Relaxed structures: amorphous Mo66W34

A learned potential made each cell by melting and quenching, and DFT then relaxed it at 0 K.

A cell of the glass, with its volume free (Mo66W34), relaxed in r2SCAN:
100
Lattice="11.7628 0 0 0 11.7628 0 0 0 11.7628" pbc="T T T"
Mo 10.109 4.739 0.416
Mo 3.696 1.271 0.548
Mo 5.992 6.697 0.484
W 7.737 11.18 0.517
Mo 2.463 10.156 0.858
Mo 3.366 6.026 1.005
Mo 8.596 8.419 0.966
Mo 8.562 2.377 1.221
Mo 11.716 2.735 1.243
Mo 5.829 3.599 1.175
Mo 10.119 0.143 1.369
Mo 2.738 3.523 1.396
W 11.425 9.614 1.478
Mo 7.846 5.476 1.642
W 5.868 9.676 1.565
W 0.584 5.483 1.743
W 5.971 0.902 1.986
W 1.199 0.657 2.177
Mo 1.231 7.809 2.476
W 3.885 8.219 2.481
Mo 10.069 7.147 2.743
Mo 9.974 4.421 2.959
W 5.287 5.326 2.969
Mo 6.846 7.752 2.978
Mo 3.853 11.448 2.964
Mo 8.909 9.561 3.192
Mo 8.225 0.387 3.323
Mo 4.159 2.634 3.293
W 7.476 3.152 3.526
Mo 1.186 3.441 3.526
Mo 10.488 2 3.651
W 2.744 5.542 3.651
Mo 1.783 10.142 3.688
W 10.958 11.276 3.963
Mo 6.073 10.416 4.088
Mo 0.006 6.066 4.517
Mo 7.657 5.86 4.556
Mo 4.97 7.174 4.724
Mo 11.387 8.824 4.651
Mo 1.426 0.842 4.78
Mo 5.912 1.471 4.783
W 2.31 7.911 5.014
W 9.468 4.333 5.448
Mo 3.817 0.03 5.529
W 2.916 2.858 5.605
Mo 7.131 8.648 5.572
Mo 8.901 10.449 5.634
W 8.799 1.573 5.729
Mo 4.759 4.603 5.742
W 0.001 3.109 5.842
Mo 9.437 7.367 5.994
Mo 4.275 9.32 6.088
W 7.104 3.622 6.34
W 1.88 5.24 6.29
W 11.174 0.517 6.502
Mo 6.525 11.233 6.655
W 6.468 6.492 6.923
Mo 1.618 10.412 6.929
Mo 0.699 7.862 7.004
W 4.914 2.068 7.173
W 11.084 5.471 7.172
Mo 3.761 6.707 7.402
W 10.782 9.783 7.494
Mo 2.186 1.227 7.754
Mo 8.989 11.627 7.989
Mo 9.762 2.761 8.093
W 8.467 5.414 8.068
Mo 8.105 8.783 8.208
W 4.295 11.194 8.201
Mo 0.64 3.299 8.346
W 7.3 2.002 8.435
Mo 3.08 3.996 8.428
Mo 5.448 8.862 8.466
Mo 5.695 4.292 8.68
Mo 10.345 7.581 8.826
Mo 2.856 8.808 8.805
Mo 11.611 0.399 9.015
W 1.182 6.362 9.064
W 6.882 11.305 9.48
Mo 4.445 1.642 9.644
Mo 6.278 6.57 9.599
Mo 10.546 5.052 9.705
Mo 0.479 9.355 9.81
W 3.717 6.318 9.967
Mo 2.429 11.313 9.993
W 9.681 9.911 10.446
Mo 9.058 0.873 10.499
Mo 1.869 2.215 10.573
W 10.846 2.594 10.6
W 7.694 4.21 10.734
Mo 8.623 6.832 10.741
Mo 6.89 8.986 10.732
Mo 4.297 3.93 10.931
Mo 1.294 4.742 11.014
Mo 6.541 1.863 11.171
Mo 4.292 8.544 11.228
Mo 4.976 11.127 11.246
W 0.363 0.053 11.517
W 1.788 7.795 11.527
Mo 11.07 7.288 11.629

A cell of the glass, with its volume free (Mo66W34), relaxed in r2SCAN:
100
Lattice="11.7494 0 0 0 11.7494 0 0 0 11.7494" pbc="T T T"
W 3.592 0.176 0.054
Mo 4.521 9.376 0.116
Mo 10.439 2.07 0.305
W 9.986 5.204 0.349
Mo 1.662 9.965 0.324
Mo 5.122 6.559 0.616
Mo 11.027 8.082 0.809
Mo 2.485 7.584 1.115
Mo 9.028 9.692 1.1
Mo 0.907 0.805 1.198
W 0.562 3.773 1.167
W 4.966 3.832 1.34
Mo 7.537 2.4 1.449
Mo 6.419 11.097 1.441
Mo 2.679 5.02 1.932
W 6.759 8.31 1.895
Mo 9.272 0.357 2.056
Mo 7.484 5.255 2.147
Mo 4.873 1.278 2.317
Mo 3.119 10.973 2.497
W 0.227 6.406 2.64
Mo 11.45 10.691 2.569
W 2.421 2.193 2.714
W 10.163 4.403 2.832
W 9.246 7.164 2.841
Mo 4.267 8.6 2.774
Mo 5.239 5.907 3.127
Mo 1.427 8.821 3.118
W 11.462 2.048 3.331
Mo 8.717 2.526 3.725
W 8.337 9.904 3.696
Mo 6.153 3.113 3.951
Mo 2.934 6.655 4.045
Mo 7.184 0.548 4.105
Mo 3.737 3.738 4.214
W 0.982 4.459 4.179
W 5.453 10.381 4.237
W 10.824 8.703 4.259
W 1.321 0.203 4.356
W 6.671 7.659 4.448
Mo 8.037 5.291 4.681
Mo 10.166 11.725 4.707
Mo 3.997 0.916 4.881
W 10.69 6.068 5.107
W 2.876 9.926 5.131
W 10.453 3.239 5.562
Mo 1.677 2.535 5.707
Mo 5.29 5.211 5.672
Mo 1.17 7.288 5.749
Mo 8.905 7.934 5.816
W 4.402 7.943 5.974
W 0.385 10.14 6.083
Mo 7.552 3.147 6.214
Mo 2.622 5.087 6.374
W 6.941 9.663 6.379
W 6.034 0.865 6.532
Mo 8.787 0.899 6.616
Mo 4.5 2.962 7.007
W 6.699 6.832 7.129
W 2.281 0.297 7.218
Mo 0.074 4.697 7.245
Mo 9.219 5.598 7.178
Mo 9.788 10.378 7.189
Mo 4.51 10.668 7.159
Mo 11.628 1.491 7.421
W 11.15 8.019 7.592
Mo 2.355 8.75 7.696
Mo 9.498 3.2 8.158
Mo 6.622 4.346 8.212
W 4.111 5.945 8.211
Mo 2.212 3.234 8.542
Mo 8.276 8.137 8.629
Mo 5.267 8.77 8.648
Mo 7.658 10.875 8.623
Mo 6.912 1.758 8.832
Mo 1.423 6.17 8.757
Mo 0.312 10.691 8.759
W 3.952 1.304 9.175
W 9.948 0.796 9.339
Mo 8.426 5.474 9.572
W 2.921 10.432 9.577
Mo 10.61 6.529 9.728
W 4.814 3.779 9.899
Mo 11.629 3.434 9.972
Mo 5.918 6.745 9.954
Mo 9.775 9.496 10.02
Mo 1.16 1.059 10.138
W 5.579 11.207 10.092
W 3.158 7.751 10.239
Mo 0.619 8.542 10.217
Mo 8.511 2.844 10.551
Mo 2.949 5.154 10.899
Mo 7.016 9.196 10.936
W 8.202 0.118 11.248
Mo 6.883 4.645 11.403
Mo 5.788 1.753 11.458
Mo 11.02 11.083 11.501
Mo 2.851 2.66 11.612
Mo 0.761 6.102 11.583
Mo 8.394 7.261 11.68

A cell of the glass, with its volume free (Mo66W34), relaxed in r2SCAN:
100
Lattice="11.7487 0 0 0 11.7487 0 0 0 11.7487" pbc="T T T"
Mo 4.213 6.404 0.116
W 1.412 10.193 0.095
W 1.554 7.175 0.344
Mo 5.813 1.584 0.417
W 3.516 11.681 0.451
Mo 0.42 4.501 0.736
Mo 8.881 9.64 0.836
Mo 10.43 2.174 1.237
W 5.529 4.072 1.21
Mo 1.154 1.203 1.276
Mo 10.542 6.895 1.281
Mo 7.955 3.197 1.39
W 3.955 9.004 1.445
W 2.896 4.811 1.625
W 8.001 6.438 1.73
Mo 11.098 11.112 1.985
Mo 6.794 9.174 2.241
Mo 0.742 8.764 2.301
Mo 5.474 6.705 2.42
Mo 8.301 0.192 2.501
W 3.736 1.915 2.545
Mo 5.408 11.401 2.515
Mo 10.062 4.326 2.675
W 0.503 5.858 2.869
W 2.683 10.737 2.911
W 2.94 7.15 3.063
Mo 1.332 3.162 3.155
Mo 9.535 9.012 3.248
W 6.257 2.164 3.364
W 4.466 4.404 3.691
Mo 7.278 4.941 3.72
W 11.144 1.503 3.985
Mo 8.727 2.405 4.084
Mo 4.699 9.127 4.143
W 9.606 6.466 4.204
Mo 7.248 7.886 4.397
W 0.226 10.242 4.419
W 1.859 0.807 4.487
W 2.163 5.159 4.833
Mo 0.344 7.453 4.797
Mo 6.952 10.488 4.759
Mo 4.594 0.52 4.907
Mo 9.491 11.43 4.924
Mo 11.286 4.497 5.232
Mo 5.104 6.281 5.304
Mo 3.521 2.852 5.524
Mo 6.223 3.538 5.718
W 2.856 7.612 5.673
Mo 9.741 8.937 5.869
Mo 2.791 10.252 5.901
Mo 8.82 4.478 6.037
Mo 7.321 0.923 6.147
Mo 1.029 2.747 6.196
Mo 10.138 2.05 6.526
Mo 7.881 6.805 6.557
Mo 0.159 11.55 6.578
W 5.421 8.437 6.8
W 10.599 6.474 7.029
W 0.593 8.834 7
Mo 7.623 9.906 7.23
W 5.081 11.142 7.188
W 2.742 0.898 7.297
Mo 3.761 5.029 7.371
Mo 1.306 5.792 7.4
Mo 5.178 2.254 7.736
Mo 8.039 2.724 7.797
Mo 6.298 4.984 8.047
Mo 3.135 7.992 8.124
Mo 9.376 11.638 8.06
Mo 11.088 4.06 8.248
Mo 0.068 1.363 8.536
Mo 9.728 8.321 8.571
W 2.379 3.142 8.699
Mo 2.551 10.475 8.786
Mo 8.765 5.28 8.888
W 7.199 7.638 8.985
Mo 6.96 0.48 9.111
Mo 11.531 10.374 9.096
Mo 5.495 9.765 9.322
Mo 4.899 6.685 9.4
Mo 1.001 8.008 9.515
W 4.44 0.925 9.792
Mo 9.469 2.287 9.932
W 4.577 3.91 10.07
Mo 8.486 10.05 10.071
Mo 1.802 0.633 10.243
W 2.112 5.285 10.202
W 11.235 6.04 10.233
Mo 7.001 3.036 10.281
W 0.269 2.882 10.642
Mo 3.461 8.753 10.683
Mo 8.945 7.267 10.99
W 10.856 0.132 11.126
Mo 6.794 5.542 11.107
W 11.013 8.867 11.282
Mo 9.538 4.524 11.526
W 6.382 8.177 11.566
Mo 8.344 0.646 11.684
Mo 2.912 2.758 11.707
Mo 6.036 10.714 11.709

A cell of the glass, with its volume free (Mo66W34), relaxed in r2SCAN:
100
Lattice="11.7607 0 0 0 11.7607 0 0 0 11.7607" pbc="T T T"
Mo 6.724 0.802 0.021
Mo 11.525 3.382 0.091
W 8.962 8.708 0.215
Mo 1.771 10.306 0.177
Mo 4.159 4.126 0.28
W 10.628 6.414 0.272
Mo 4.232 11.448 0.283
Mo 6.581 10.086 0.49
W 1.676 7.833 0.606
Mo 9.019 4.185 1.043
Mo 6.58 7.607 1.046
Mo 1.684 5.335 1.075
W 4.154 6.681 1.166
Mo 0.034 0.42 1.338
Mo 8.806 11.397 1.336
Mo 11.019 9.256 1.47
W 4.62 2.033 1.766
Mo 1.603 2.85 1.906
Mo 6.469 4.961 1.869
Mo 7.519 2.206 1.989
W 4.128 9.329 1.996
Mo 2.741 0.124 2.508
W 11.033 4.507 2.517
Mo 8.768 6.675 2.494
Mo 10.295 1.982 2.654
Mo 0.186 7.009 2.689
W 5.864 11.54 2.66
W 8.028 9.34 2.842
Mo 3.946 4.689 2.941
W 1.243 9.755 3.022
Mo 2.832 7.297 3.397
W 10.404 11.125 3.405
W 5.67 7.283 3.629
Mo 8.61 3.665 3.886
Mo 5.876 3.012 4.004
Mo 7.836 0.616 4.093
W 3.048 2.471 4.131
W 1.295 4.87 4.076
W 10.434 8.584 4.079
Mo 0.832 0.938 4.205
Mo 3.468 9.886 4.468
Mo 10.373 6.015 4.678
Mo 6.292 9.88 4.744
W 5.123 0.74 5.055
Mo 6.602 5.235 5.149
W 7.89 7.546 5.226
Mo 1.067 7.728 5.328
Mo 10.842 3.388 5.369
Mo 3.393 5.501 5.397
Mo 9.862 0.962 5.501
Mo 8.951 10.181 5.486
W 0.273 10.397 5.732
Mo 1.568 3.17 6.127
Mo 5.061 7.799 6.146
W 2.687 0.469 6.343
Mo 7.365 2.55 6.273
Mo 4.443 3.301 6.445
Mo 9.054 4.943 6.633
Mo 9.942 7.876 6.712
W 0.246 5.692 6.843
Mo 5.018 10.5 6.927
Mo 7.429 0.106 7.032
Mo 0.05 1.211 7.049
W 2.58 9.538 7.053
W 2.543 7.054 7.598
W 7.502 9.392 7.585
W 5.014 1.261 7.847
Mo 4.979 5.702 7.752
Mo 10.266 10.81 7.833
Mo 7.443 6.868 7.986
Mo 9.406 1.886 8.071
Mo 2.436 4.614 8.111
W 0.15 8.432 8.117
Mo 2.372 1.885 8.536
Mo 11.72 3.614 8.531
W 7.323 4.392 8.562
W 4.789 8.314 8.685
W 1.025 11.054 8.693
Mo 10.075 5.999 8.913
Mo 7.167 1.897 9.316
W 4.698 3.704 9.283
Mo 3.491 11.026 9.272
Mo 9.608 8.473 9.448
Mo 5.959 11.006 9.568
W 2.07 8.66 9.792
Mo 11.405 1.303 9.918
W 8.573 11.11 9.908
Mo 0.678 6.104 9.983
Mo 9.498 3.75 10.096
Mo 7.015 8.561 10.15
W 3.248 6.178 10.293
Mo 4.473 1.68 10.61
W 2.014 3.563 10.609
Mo 5.773 6.091 10.59
Mo 10.97 10.574 10.861
Mo 8.246 6.163 11.002
Mo 4.336 8.817 11.189
W 1.934 1.062 11.407
Mo 6.794 3.53 11.379
Mo 9.303 1.578 11.472

A cell of the glass, with its volume free (Mo66W34), relaxed in r2SCAN:
100
Lattice="11.7524 0 0 0 11.7524 0 0 0 11.7524" pbc="T T T"
Mo 9.734 4.083 0.057
W 5.663 0.009 0.309
W 5.2 3.42 0.335
W 3.33 9.991 0.342
Mo 7.386 6.075 0.471
W 5.745 8.595 0.594
Mo 8.216 10.929 0.589
W 2.945 7.269 0.689
Mo 11.348 7.901 0.664
W 9.999 1.68 1.203
Mo 2.778 4.756 1.185
Mo 8.682 8.498 1.193
Mo 7.364 3.617 1.742
Mo 1.027 0.314 1.768
Mo 10.63 10.464 1.809
Mo 2.829 2.363 1.879
Mo 9.691 5.842 1.925
W 5.371 6.155 1.959
W 1.593 8.988 2.204
W 5.456 1.561 2.311
W 0.183 3.426 2.343
Mo 0.637 6.21 2.346
Mo 6.327 10.48 2.556
Mo 4.465 8.677 2.736
Mo 7.996 1.016 2.76
W 3.592 11.38 2.975
Mo 4.725 4.097 3.156
Mo 7.256 7.739 3.164
Mo 9.402 3.358 3.272
Mo 10.459 8.297 3.415
Mo 3.186 6.502 3.499
Mo 10.724 0.729 3.683
Mo 8.505 10.412 3.87
Mo 1.494 1.41 4.077
Mo 7.341 5.346 4.129
Mo 0.827 10.513 4.116
Mo 1.836 4.492 4.361
Mo 3.857 2.176 4.503
W 10.295 5.899 4.56
W 0.816 7.435 4.609
Mo 6.787 2.887 4.708
Mo 3.074 9.101 4.691
Mo 6.134 0.472 4.895
W 11.371 3.034 5.012
W 5.822 9.686 5.107
Mo 5.424 7.154 5.253
Mo 8.421 8.287 5.422
Mo 9.065 1.245 5.572
W 4.58 4.694 5.723
W 10.387 10.27 5.799
Mo 3.242 11.689 5.872
W 9.054 3.958 5.994
Mo 2.665 6.739 6.157
Mo 0.367 0.35 6.595
Mo 11.089 7.865 6.639
Mo 1.453 9.565 6.579
Mo 7.875 10.883 6.638
Mo 1.765 2.485 6.677
Mo 5.028 2.315 6.837
W 0.115 5.161 6.837
Mo 8.9 6.436 7.068
W 6.831 4.667 7.196
Mo 4.045 9.128 7.24
W 10.73 2.523 7.498
W 5.466 11.548 7.453
Mo 2.67 4.51 7.711
W 6.504 8.832 7.758
W 7.566 2.064 7.958
W 4.663 6.512 7.955
W 9.88 0.011 8.156
Mo 1.866 7.593 8.291
W 9.137 8.874 8.256
Mo 3.215 1.475 8.556
Mo 9.413 4.556 8.723
W 11.706 9.869 8.692
Mo 4.968 4.031 8.986
Mo 6.998 6.472 9.149
Mo 2.5 10.595 9.106
Mo 11.263 6.741 9.182
W 0.729 1.076 9.313
Mo 0.287 3.932 9.409
W 7.662 11.29 9.455
Mo 5.558 1.578 9.824
W 4.982 10.596 9.826
W 9.734 2.252 9.919
Mo 2.483 5.789 10.01
Mo 4.263 8.171 9.974
W 7.291 4.041 10.31
Mo 7.304 8.777 10.415
Mo 2.85 3.281 10.59
Mo 1.377 8.356 10.64
Mo 9.315 6.616 10.718
Mo 10.049 9.279 10.726
Mo 10.359 0.052 10.937
Mo 4.924 5.864 11.004
Mo 3.207 0.837 11.439
Mo 7.687 1.656 11.447
Mo 0.895 10.73 11.408
W 0.533 2.304 11.653
Mo 0.335 5.322 11.708

A cell of the glass, with its volume free (Mo66W34), relaxed in r2SCAN:
100
Lattice="11.7571 0 0 0 11.7571 0 0 0 11.7571" pbc="T T T"
Mo 3.913 7.414 0.033
Mo 10.332 2.615 0.233
Mo 5.854 0.584 0.418
Mo 1.044 1.165 0.391
W 3.683 4.81 0.452
Mo 10.338 0.061 0.703
W 5.997 3.364 0.714
Mo 3.447 2.23 0.945
Mo 1.134 8.413 0.93
Mo 5.604 9.386 0.933
W 7.974 10.785 1.03
W 6.355 6.429 1.075
Mo 10.278 9.11 1.39
Mo 0.986 3.722 1.469
W 8.873 6.434 1.947
Mo 0.847 10.941 2.07
W 3.989 11.526 2.103
Mo 8.225 1.728 2.181
W 9.979 3.973 2.345
Mo 11.437 6.471 2.274
W 3.218 8.961 2.312
W 2.231 6.386 2.515
Mo 7.42 8.715 2.646
W 11.096 1.591 2.835
Mo 5.279 2.044 2.998
W 3.579 4.03 2.99
W 7.288 4.236 3.082
Mo 4.825 6.66 3.113
Mo 9.715 10.738 3.255
Mo 2.112 1.527 3.408
Mo 6.775 11.445 3.355
W 0.428 8.893 3.657
W 0.593 4.452 3.969
Mo 9.659 8.031 3.987
Mo 5.3 9.485 4.217
W 2.51 10.68 4.227
Mo 9.673 5.406 4.448
W 7.161 6.678 4.41
Mo 2.776 8.03 4.758
Mo 7.049 2.124 4.854
Mo 9.709 2.754 4.873
Mo 11.679 11.643 4.904
Mo 4.435 0.593 4.991
W 5.545 4.574 5.141
Mo 2.948 5.594 5.152
Mo 9.116 0.275 5.441
Mo 0.681 2.428 5.466
Mo 3.32 2.964 5.48
W 0.196 6.749 5.568
Mo 7.609 9.16 5.67
W 4.999 7.355 6.026
Mo 10.235 9.46 5.961
Mo 1.099 9.472 6.261
W 6.527 11.64 6.311
Mo 1.942 0.372 6.514
Mo 7.865 4.453 6.484
W 9.404 6.891 6.59
W 3.855 9.813 6.645
Mo 10.496 4.389 6.95
Mo 1.335 4.59 7.004
W 5.621 2.507 7.132
W 2.229 7.209 7.371
W 11.128 1.8 7.46
Mo 8.384 2.012 7.467
Mo 4.439 4.918 7.535
Mo 6.823 6.579 7.614
Mo 6.164 9.545 7.833
Mo 4.04 0.439 7.878
W 11.28 10.93 7.926
Mo 8.578 11.282 8.071
W 2.721 2.741 8.199
W 11.487 8.356 8.399
Mo 8.792 8.662 8.52
Mo 2.203 10.099 8.697
Mo 4.31 7.562 8.776
W 0.04 5.814 9.033
W 6.272 0.684 9.111
Mo 8.962 6.074 9.234
W 7.113 3.62 9.271
Mo 1.349 0.818 9.37
Mo 9.776 3.622 9.419
W 2.821 5.279 9.516
Mo 10.557 1.08 9.879
Mo 4.563 9.965 9.901
Mo 4.589 2.911 10.011
Mo 1.884 7.942 10.096
Mo 6.386 7.757 10.199
Mo 0.785 3.39 10.274
Mo 5.555 5.409 10.258
Mo 7.101 10.27 10.361
Mo 9.636 10.22 10.461
Mo 3.594 0.713 10.608
Mo 0.338 10.352 10.779
Mo 8.028 1.445 10.876
Mo 10.917 7.678 10.966
W 10.57 5.189 11.629
Mo 8.337 7.961 11.591
Mo 8.101 4.506 11.748
W 1.321 5.852 11.65
Mo 2.743 10.338 11.706
